Relaxed structures: K0.5Na0.5NbO3/KTa0.25Nb0.75O3 on K0.5Na0.5NbO3(001)

Each layer is strained to the substrate's lattice, and an alloy is one ordered cell. In a superlattice, the layers' middles were held while the interfaces relaxed.

Bulk K0.5Na0.5NbO3, strained in its (001) plane, started from a⁻a⁻c⁻ tilts (K0.5Na0.5NbO3), relaxed in r2SCAN:
{"group": "P2/c", "cell": {"a": 5.572, "b": 5.572, "c": 7.968, "beta": 90.0}, "sites": [["K", "2e", 0, 0.5, 0.75], ["Na", "2f", 0.5, 0.0001, 0.25], ["Nb", "2a", 0, 0, 0], ["Nb", "2b", 0.5, 0.5, 0], ["O", "2e", 0, 0.0004, 0.25], ["O", "2f", 0.5, 0.4994, 0.25], ["O", "4g", 0.2375, 0.2625, 0.9998], ["O", "4g", 0.2672, 0.2328, 0.5003]]}

Bulk KTa0.25Nb0.75O3, strained in its (001) plane, started from a⁻a⁻c⁻ tilts (KTa0.25Nb0.75O3), relaxed in r2SCAN:
{"group": "P4/m", "cell": {"a": 5.572, "c": 8.032}, "sites": [["K", "4i", 0, 0.5, 0.2504], ["Nb", "1b", 0, 0, 0.5], ["Nb", "1c", 0.5, 0.5, 0], ["Nb", "1d", 0.5, 0.5, 0.5], ["O", "2g", 0, 0, 0.2496], ["O", "2h", 0.5, 0.5, 0.2502], ["O", "4j", 0.2499, 0.25, 0], ["O", "4k", 0.2499, 0.75, 0.5], ["Ta", "1a", 0, 0, 0]]}

A superlattice of the two layers (18 K, 6 Na, 21 Nb, 72 O and 3 Ta atoms), relaxed in r2SCAN:
120
Lattice="5.572 0 0 0 5.572 0 -0.0001 -0.0002 47.9836" pbc="T T T"
O 4.189 1.401 0.011
Nb 2.787 2.777 0
O 1.389 4.173 0.01
O 4.188 4.171 0.044
Nb 0.005 5.566 -0.001
O 0.033 0.047 1.989
Na 0.012 2.77 2.006
O 2.739 2.754 1.989
K 2.792 5.565 1.985
O 4.266 4.092 3.899
O 4.125 1.333 3.978
Nb 2.79 2.786 3.979
O 1.453 4.234 3.979
Nb 0 5.567 3.978
O 1.313 1.473 4.057
K 2.777 0.009 5.967
O 2.871 2.84 5.968
Na 5.558 2.8 5.968
O 5.518 5.488 5.968
O 1.311 1.475 7.843
Nb 0 0 7.957
O 4.122 1.336 7.957
Nb 2.786 2.786 7.957
O 1.45 4.236 7.956
O 4.261 4.097 8.07
O 0.064 0.095 9.946
O 2.69 2.723 9.946
Na 0.017 2.77 9.946
K 2.796 5.562 9.946
O 4.261 4.097 11.821
Nb 0 0 11.935
O 4.122 1.336 11.934
Nb 2.786 2.786 11.935
O 1.45 4.236 11.935
O 1.311 1.475 12.048
K 2.776 0.01 13.924
O 2.882 2.849 13.924
Na 5.555 2.802 13.924
O 5.508 5.477 13.924
O 1.314 1.472 15.818
O 4.125 1.337 15.915
Nb 2.789 2.787 15.915
O 1.45 4.234 15.914
Nb 5.571 5.569 15.915
O 4.262 4.097 16.014
O 0.046 0.069 17.907
O 2.718 2.742 17.906
Na 0.012 2.771 17.905
K 2.794 5.565 17.908
O 4.252 4.108 19.834
Nb 0 0.001 19.899
O 4.131 1.348 19.897
Nb 2.782 2.784 19.899
O 1.441 4.231 19.898
O 1.317 1.47 19.961
K 2.783 0.004 21.889
O 2.824 2.812 21.888
Na 5.562 2.792 21.868
O 5.547 5.537 21.892
O 1.386 1.402 23.844
Ta 5.57 0 23.882
O 4.188 1.403 23.87
Nb 2.786 2.789 23.881
O 1.386 4.174 23.869
O 4.18 4.181 23.896
O 0.009 0.009 25.888
K 2.786 0.001 25.892
K 0 2.787 25.889
O 2.779 2.779 25.893
Nb 0.001 0.001 27.901
O 1.393 1.393 27.906
O 4.18 1.393 27.9
Nb 2.786 2.786 27.901
O 1.393 4.18 27.9
O 4.18 4.18 27.895
K 2.786 0 29.907
K 0 2.786 29.907
O 2.788 2.787 29.909
O 5.571 5.571 29.914
Ta 0 0 31.92
O 1.393 1.393 31.92
O 4.179 1.393 31.92
Nb 2.786 2.786 31.92
O 1.393 4.179 31.92
O 4.179 4.179 31.92
O 0 0 33.925
K 2.786 0 33.931
K 0 2.786 33.931
O 2.786 2.786 33.929
Nb 0 0 35.936
O 1.392 1.393 35.936
O 4.179 1.392 35.936
Nb 2.786 2.786 35.936
O 1.393 4.18 35.936
O 4.18 4.179 35.936
O 0 0 37.947
K 2.786 0 37.941
K 0 2.786 37.941
O 2.786 2.786 37.943
O 1.393 1.393 39.95
Ta 0 0 39.951
O 4.179 1.393 39.951
Nb 2.786 2.786 39.952
O 1.393 4.179 39.951
O 4.179 4.179 39.952
O 0.002 0.002 41.954
K 2.786 0 41.962
K 0 2.786 41.962
O 2.784 2.784 41.96
O 1.393 1.392 43.974
O 4.179 1.392 43.967
Nb 2.787 2.786 43.967
O 1.393 4.179 43.967
O 4.18 4.179 43.959
Nb 0 5.571 43.965
K 0.001 2.784 45.979
O 2.796 2.796 45.974
K 2.787 5.57 45.976
O 5.562 5.563 45.973
O 1.392 1.395 47.961
